Relaxed structures: P63/mmc Pr(0001) on I-4 Zr3Te(101)

12 cells of Pr(0001) on 2 of Zr3Te(101), with [1-210] along [010]; the film is strained by +1.6% and −1.7% in the plane and +0.0% along its normal. The learned potential PET-MAD placed the film on the substrate, for up to three pairs of terminations. DFT then relaxed up to 6 Å on each side of the interface, with the rest of the substrate held and the rest of the film rigid, and the same atoms of each slab alone.

The interface (Pr48Te24Zr72), relaxed in r2SCAN+rVV10:
144
Lattice="-7.5818 8.4667 0 -9.4549 -8.4667 0 0 0 38.4" pbc="T T F"
Te -14.575 -2.321 6.703
Te -6.057 -2.321 6.703
Zr -12.55 3.32 6.938
Zr -4.032 3.32 6.938
Te -10.636 -5.367 7.113
Te -9.699 3.099 7.113
Zr -12.884 0.11 7.189
Zr -4.365 0.11 7.189
Zr -8.809 -2.941 7.567
Zr -7.872 5.525 7.567
Zr -11.934 -2.827 8.179
Zr -3.416 -2.827 8.179
Zr -10.117 0.14 8.302
Zr -1.599 0.14 8.302
Te -14.236 1.984 8.823
Te -5.717 1.984 8.823
Zr -15.718 -0.501 9.15
Zr -7.2 -0.501 9.15
Zr -6.442 -3.585 9.498
Zr -5.506 4.882 9.498
Zr -9.229 -5.41 9.678
Zr -11.474 2.752 9.697
Zr -2.956 2.752 9.697
Zr -8.293 3.057 9.678
Zr -12.516 -0.288 10.098
Zr -3.998 -0.288 10.098
Zr -9.593 -2.205 10.362
Zr -8.657 6.262 10.362
Te -12.482 -3.032 11.005
Te -3.963 -3.032 11.005
Zr -9.257 0.616 11.349
Zr -0.739 0.616 11.349
Zr -14.712 1.771 11.732
Zr -6.193 1.771 11.732
Zr -14.934 -1.432 11.928
Zr -6.416 -1.432 11.928
Te -7.982 -3.921 12.037
Te -7.046 4.546 12.037
Te -11.867 1.402 12.364
Te -3.349 1.402 12.364
Zr -10.696 -4.791 12.55
Zr -9.76 3.676 12.55
Zr -5.29 -4.446 13.143
Zr -4.353 4.02 13.143
Zr -11.912 -1.468 13.359
Zr -3.394 -1.468 13.359
Te -16.098 0.348 13.893
Te -7.579 0.348 13.893
Zr -9.104 -2.095 14.191
Zr -8.167 6.372 14.191
Zr -8.29 -5.265 14.64
Zr -7.353 3.201 14.64
Zr -10.226 1.312 14.748
Zr -1.707 1.312 14.748
Zr -13.438 1.065 14.833
Zr -4.92 1.065 14.833
Zr -14.407 -1.959 15.102
Zr -5.888 -1.959 15.102
Zr -11.458 -3.887 15.397
Zr -10.522 4.579 15.397
Te -5.817 -4.714 16.012
Te -4.856 3.747 15.988
Zr -11.136 -1.107 16.447
Zr -2.622 -1.113 16.418
Zr -16.597 0.075 16.799
Zr -8.133 0.071 16.848
Zr -8.342 -3.087 17.026
Zr -7.425 5.397 17.007
Te -9.83 -5.634 17.094
Te -8.903 2.851 17.077
Te -13.725 -0.211 17.426
Te -5.196 -0.229 17.404
Zr -11.599 2.011 17.575
Zr -3.062 1.977 17.582
Zr -6.219 2.375 18.141
Zr -7.156 -6.08 18.258
Zr -13.805 -3.08 18.256
Zr -5.254 -3.098 18.298
Te -8.619 7.275 19.043
Zr -10.983 -3.799 19.148
Te -9.57 -1.323 19.108
Zr -9.961 4.707 19.156
Zr -6.864 -0.725 19.749
Zr -9.221 1.555 19.742
Zr -15.39 -0.671 19.841
Zr -10.038 -6.745 19.929
Zr -3.679 -0.246 19.885
Zr -12.297 -0.139 19.936
Zr -6.833 4.738 20.1
Zr -7.779 -3.792 20.153
Zr -3.671 2.915 20.264
Zr -12.114 3.034 20.318
Te -6.398 1.954 20.99
Zr -13.355 -2.749 21.094
Te -14.661 1.858 21.122
Zr -4.895 -2.586 21.172
Pr -10.161 -0.974 22.334
Pr -8.329 6.647 22.263
Pr -9.122 3.273 22.448
Pr -11.137 -4.263 22.829
Pr -3.432 0.929 23.148
Pr -7.419 -3.791 23.246
Pr -14.019 -0.788 23.201
Pr -6.803 -0.21 23.174
Pr -9.356 -7.148 23.268
Pr -5.694 3.98 23.337
Pr -12.203 2.135 23.412
Pr -3.73 -2.762 23.866
Pr -8.933 0.91 25.791
Pr -9.755 -2.653 25.868
Pr -7.981 4.484 25.912
Pr -13.389 -3.336 26.008
Pr -16.073 -0.726 26.038
Pr -11.066 -6.046 26.087
Pr -7.352 -5.729 26.069
Pr -5.354 1.624 26.107
Pr -6.327 -1.973 26.244
Pr -2.611 -0.909 26.272
Pr -12.429 0.075 26.338
Pr -11.447 3.636 26.494
Pr -9.344 -4.763 29.194
Pr -5.716 -4.057 29.194
Pr -11.871 -1.94 29.194
Pr -8.244 -1.235 29.194
Pr -4.616 -0.529 29.194
Pr -0.989 0.176 29.194
Pr -14.398 0.882 29.194
Pr -10.771 1.587 29.194
Pr -7.144 2.293 29.194
Pr -3.516 2.999 29.194
Pr -9.671 5.115 29.194
Pr -6.044 5.821 29.194
Pr -10.914 -6.149 31.973
Pr -7.287 -5.444 31.973
Pr -13.441 -3.327 31.973
Pr -9.814 -2.621 31.973
Pr -6.186 -1.916 31.973
Pr -2.559 -1.21 31.973
Pr -15.969 -0.505 31.973
Pr -12.341 0.201 31.973
Pr -8.714 0.906 31.973
Pr -5.086 1.612 31.973
Pr -11.241 3.729 31.973
Pr -7.614 4.434 31.973

The strained slab of P63/mmc Pr(0001) alone (Pr48), relaxed in r2SCAN+rVV10:
48
Lattice="-7.5818 8.4667 0 -9.4549 -8.4667 0 0 0 22.4" pbc="T T F"
Pr -8.763 -6.832 6.883
Pr -11.274 -4.03 6.885
Pr -7.641 -3.303 6.854
Pr -4.036 -2.587 6.877
Pr -13.78 -1.155 6.92
Pr -10.209 -0.491 6.895
Pr -6.549 0.21 6.877
Pr -2.929 0.926 6.902
Pr -12.693 2.312 6.894
Pr -9.061 3.072 6.888
Pr -5.481 3.751 6.878
Pr -7.971 6.542 6.89
Pr -10.797 -6.129 9.738
Pr -7.169 -5.447 9.705
Pr -13.324 -3.319 9.712
Pr -9.697 -2.607 9.717
Pr -6.078 -1.906 9.714
Pr -2.447 -1.206 9.723
Pr -15.867 -0.482 9.729
Pr -8.601 0.926 9.702
Pr -4.97 1.614 9.73
Pr -11.128 3.757 9.719
Pr -12.218 0.214 9.774
Pr -7.495 4.44 9.754
Pr -8.952 -4.534 12.835
Pr -5.325 -3.829 12.835
Pr -11.48 -1.712 12.835
Pr -7.852 -1.006 12.835
Pr -4.225 -0.301 12.835
Pr -0.598 0.405 12.835
Pr -14.007 1.11 12.835
Pr -10.38 1.816 12.835
Pr -6.752 2.521 12.835
Pr -3.125 3.227 12.835
Pr -9.28 5.344 12.835
Pr -5.652 6.049 12.835
Pr -10.523 -5.921 15.614
Pr -6.895 -5.215 15.614
Pr -13.05 -3.098 15.614
Pr -9.422 -2.393 15.614
Pr -5.795 -1.687 15.614
Pr -2.168 -0.982 15.614
Pr -15.577 -0.276 15.614
Pr -11.95 0.429 15.614
Pr -8.322 1.135 15.614
Pr -4.695 1.84 15.614
Pr -10.85 3.957 15.614
Pr -7.222 4.663 15.614

The interface (Pr48Te24Zr72), relaxed in r2SCAN+rVV10:
144
Lattice="-7.5818 8.4667 0 -9.4549 -8.4667 0 0 0 38.4" pbc="T T F"
Zr -10.022 0.394 6.665
Zr -1.504 0.394 6.665
Te -14.058 2.025 6.691
Te -5.54 2.025 6.691
Zr -15.854 -0.283 7.428
Zr -7.336 -0.283 7.428
Zr -9.25 -5.645 7.749
Zr -8.313 2.822 7.749
Zr -6.614 -3.68 7.757
Zr -5.678 4.787 7.757
Zr -11.51 2.727 8.008
Zr -2.991 2.727 8.008
Zr -12.435 -0.197 8.129
Zr -3.917 -0.197 8.129
Zr -9.657 -2.19 8.458
Zr -8.72 6.277 8.458
Te -12.526 -2.986 8.86
Te -4.008 -2.986 8.86
Zr -9.299 0.604 9.599
Zr -0.781 0.604 9.599
Zr -14.687 1.751 9.666
Zr -6.168 1.751 9.666
Zr -15.014 -1.484 9.949
Zr -6.496 -1.484 9.949
Te -8.117 -3.983 10.113
Te -7.18 4.483 10.113
Te -11.896 1.421 10.507
Te -3.378 1.421 10.507
Zr -10.821 -4.724 10.65
Zr -9.884 3.743 10.65
Zr -5.383 -4.361 11.174
Zr -4.446 4.106 11.174
Zr -11.952 -1.508 11.4
Zr -3.433 -1.508 11.4
Te -16.098 0.348 11.972
Te -7.579 0.348 11.972
Zr -9.104 -2.095 12.27
Zr -8.167 6.372 12.27
Zr -8.29 -5.265 12.719
Zr -7.353 3.201 12.719
Zr -10.226 1.312 12.826
Zr -1.707 1.312 12.826
Zr -13.438 1.065 12.911
Zr -4.92 1.065 12.911
Zr -14.407 -1.959 13.181
Zr -5.888 -1.959 13.181
Zr -11.458 -3.887 13.476
Zr -10.522 4.579 13.476
Te -5.798 -4.699 14.112
Te -4.861 3.767 14.112
Zr -11.144 -1.097 14.517
Zr -2.626 -1.097 14.517
Zr -16.601 0.1 14.849
Zr -8.082 0.1 14.849
Zr -8.289 -3.109 15.065
Zr -7.353 5.358 15.065
Te -9.856 -5.598 15.174
Te -8.919 2.868 15.174
Te -13.74 -0.275 15.501
Te -5.222 -0.275 15.501
Zr -11.633 1.998 15.687
Zr -3.114 1.998 15.687
Zr -7.164 -6.108 16.323
Zr -6.227 2.353 16.275
Zr -13.796 -3.12 16.452
Zr -5.275 -3.121 16.459
Te -9.432 -1.306 17.028
Te -8.512 7.167 17.053
Zr -10.948 -3.742 17.274
Zr -10.018 4.714 17.273
Zr -3.575 -0.33 17.843
Zr -10.089 -6.908 17.862
Zr -12.093 -0.387 17.865
Zr -9.23 1.529 17.885
Zr -6.786 -0.549 18.04
Zr -15.322 -0.557 18.05
Zr -6.864 4.856 18.188
Zr -7.747 -3.588 18.283
Zr -12.311 2.881 18.475
Zr -3.817 2.941 18.462
Te -6.601 2.231 19.211
Te -7.501 -6.21 19.369
Zr -4.439 -2.751 19.41
Zr -13.012 -2.813 19.487
Zr -9.931 -1.696 19.879
Zr -9.199 6.866 19.939
Zr -10.194 -4.753 20.042
Zr -9.346 3.68 20.075
Te -2.354 1.252 20.244
Te -10.923 1.161 20.378
Zr -13.525 -0.01 20.496
Zr -4.979 0.198 20.576
Te -6.279 6.357 20.614
Te -6.955 -1.938 20.673
Zr -8.198 0.703 20.945
Zr -9.125 -7.875 20.953
Pr -6.144 3.419 22.163
Pr -13.441 2.306 22.427
Pr -12.026 -4.337 22.709
Pr -8.492 -3.491 22.899
Pr -4.463 -2.799 22.869
Pr -10.851 -0.781 23.053
Pr -3.038 0.349 23.173
Pr -9.686 2.817 23.225
Pr -8.426 6.275 23.182
Pr -14.316 -1.314 23.365
Pr -6.781 -0.024 23.544
Pr -9.308 -7.036 23.801
Pr -6.309 -4.298 25.698
Pr -4.138 2.666 25.716
Pr -11.394 1.319 25.854
Pr -6.583 5.52 25.959
Pr -10.043 -4.866 26.064
Pr -12.39 -2.283 26.061
Pr -8.793 -1.464 26.127
Pr -7.681 2.096 26.081
Pr -10.229 4.826 26.084
Pr -5.062 -0.866 26.28
Pr -1.434 -0.171 26.321
Pr -14.818 0.702 26.293
Pr -7.85 -5.843 29.138
Pr -10.377 -3.021 29.138
Pr -6.75 -2.315 29.138
Pr -3.122 -1.61 29.138
Pr -12.904 -0.199 29.138
Pr -9.277 0.507 29.138
Pr -5.649 1.212 29.138
Pr -2.022 1.918 29.138
Pr -11.804 3.329 29.138
Pr -8.177 4.035 29.138
Pr -4.549 4.74 29.138
Pr -7.077 7.562 29.138
Pr -9.926 -5.141 31.917
Pr -6.299 -4.435 31.917
Pr -12.454 -2.318 31.917
Pr -8.826 -1.613 31.917
Pr -5.199 -0.907 31.917
Pr -1.571 -0.202 31.917
Pr -14.981 0.504 31.917
Pr -11.353 1.209 31.917
Pr -7.726 1.915 31.917
Pr -4.099 2.62 31.917
Pr -10.253 4.737 31.917
Pr -6.626 5.443 31.917

The interface (Pr48Te24Zr72), relaxed in r2SCAN+rVV10:
144
Lattice="-7.5818 8.4667 0 -9.4549 -8.4667 0 0 0 38.4" pbc="T T F"
Zr -11.765 -3.022 6.709
Zr -10.828 5.444 6.709
Zr -10.073 0.281 6.87
Zr -1.555 0.281 6.87
Te -14.114 2.004 6.997
Te -5.595 2.004 6.997
Zr -15.836 -0.332 7.675
Zr -7.317 -0.332 7.675
Zr -9.317 -5.56 7.924
Zr -6.368 -3.63 7.918
Zr -8.38 2.907 7.924
Zr -5.431 4.837 7.918
Zr -11.515 2.807 8.235
Zr -2.997 2.807 8.235
Zr -12.488 -0.296 8.342
Zr -3.969 -0.296 8.342
Zr -9.717 -2.181 8.769
Zr -8.781 6.286 8.769
Te -12.547 -2.974 9.411
Te -4.028 -2.974 9.411
Zr -9.289 0.629 9.808
Zr -0.77 0.629 9.808
Zr -14.733 1.725 9.959
Zr -6.214 1.725 9.959
Te -8.047 -3.991 10.3
Zr -15.009 -1.478 10.254
Zr -6.49 -1.478 10.254
Te -7.11 4.476 10.3
Te -11.901 1.407 10.743
Te -3.383 1.407 10.743
Zr -10.752 -4.741 10.923
Zr -9.816 3.725 10.923
Zr -5.391 -4.442 11.511
Zr -4.455 4.025 11.511
Zr -11.918 -1.444 11.747
Zr -3.4 -1.444 11.747
Te -16.098 0.348 12.245
Te -7.579 0.348 12.245
Zr -9.104 -2.095 12.543
Zr -8.167 6.372 12.543
Zr -8.29 -5.265 12.992
Zr -7.353 3.201 12.992
Zr -10.226 1.312 13.1
Zr -1.707 1.312 13.1
Zr -13.438 1.065 13.185
Zr -4.92 1.065 13.185
Zr -14.407 -1.959 13.455
Zr -5.888 -1.959 13.455
Zr -11.458 -3.887 13.749
Zr -10.522 4.579 13.749
Te -5.798 -4.699 14.386
Te -4.861 3.767 14.386
Zr -11.144 -1.097 14.791
Zr -2.626 -1.097 14.791
Zr -16.601 0.1 15.123
Zr -8.082 0.1 15.123
Zr -8.289 -3.109 15.338
Zr -7.353 5.358 15.338
Te -9.856 -5.598 15.448
Te -8.919 2.868 15.448
Te -13.751 -0.255 15.754
Te -5.221 -0.266 15.753
Zr -11.639 2.007 15.947
Zr -3.117 1.985 15.944
Zr -7.185 -6.113 16.631
Zr -6.226 2.33 16.639
Zr -13.803 -3.141 16.739
Zr -5.321 -3.126 16.757
Te -8.484 7.149 17.294
Te -9.415 -1.309 17.353
Zr -10.085 4.741 17.532
Zr -10.964 -3.754 17.56
Zr -9.209 1.572 18.026
Zr -10.199 -6.927 18.051
Zr -3.558 -0.377 18.125
Zr -12.089 -0.348 18.1
Zr -15.284 -0.572 18.244
Zr -6.752 -0.514 18.232
Zr -6.87 4.832 18.529
Zr -7.785 -3.611 18.605
Zr -3.862 2.796 18.791
Zr -12.495 2.919 18.801
Te -7.819 -6.364 19.624
Zr -12.964 -2.809 19.67
Te -6.793 2.18 19.712
Zr -4.569 -2.772 19.802
Zr -8.997 6.753 20.123
Zr -9.46 3.794 20.19
Zr -10.355 -4.735 20.342
Zr -10.194 -1.646 20.256
Te -10.788 1.202 20.467
Zr -4.921 0.133 20.697
Te -2.135 1.092 20.683
Zr -13.46 0.167 20.753
Te -6.076 6.485 20.839
Te -7.27 -1.744 20.889
Pr -7.111 -4.726 22.23
Pr -16.382 0.485 22.527
Pr -8.266 1.072 22.457
Pr -4.657 2.325 22.644
Pr -11.24 3.731 22.676
Pr -13.177 -2.682 22.981
Pr -7.762 4.889 22.965
Pr -2.614 -1.043 23.122
Pr -10.855 -5.474 23.443
Pr -9.476 -2.264 23.375
Pr -11.802 0.331 23.356
Pr -5.798 -1.275 23.589
Pr -14.244 1.505 25.735
Pr -6.887 2.867 25.824
Pr -10.46 2.205 25.883
Pr -5.888 6.515 25.864
Pr -8.994 -4.218 26.049
Pr -5.462 -3.59 25.975
Pr -8.095 -0.544 26.04
Pr -0.796 0.701 26.004
Pr -3.407 3.67 25.985
Pr -4.345 0.223 26.128
Pr -9.555 5.659 26.083
Pr -11.652 -1.482 26.154
Pr -10.712 -5.638 29.02
Pr -7.085 -4.933 29.02
Pr -13.239 -2.816 29.02
Pr -9.612 -2.111 29.02
Pr -5.984 -1.405 29.02
Pr -2.357 -0.699 29.02
Pr -15.766 0.006 29.02
Pr -12.139 0.712 29.02
Pr -8.512 1.417 29.02
Pr -4.884 2.123 29.02
Pr -11.039 4.239 29.02
Pr -7.412 4.945 29.02
Pr -8.655 -6.319 31.799
Pr -11.182 -3.497 31.799
Pr -7.555 -2.792 31.799
Pr -3.927 -2.086 31.799
Pr -13.709 -0.675 31.799
Pr -10.082 0.031 31.799
Pr -6.455 0.736 31.799
Pr -2.827 1.442 31.799
Pr -12.609 2.853 31.799
Pr -8.982 3.558 31.799
Pr -5.354 4.264 31.799
Pr -7.882 7.086 31.799
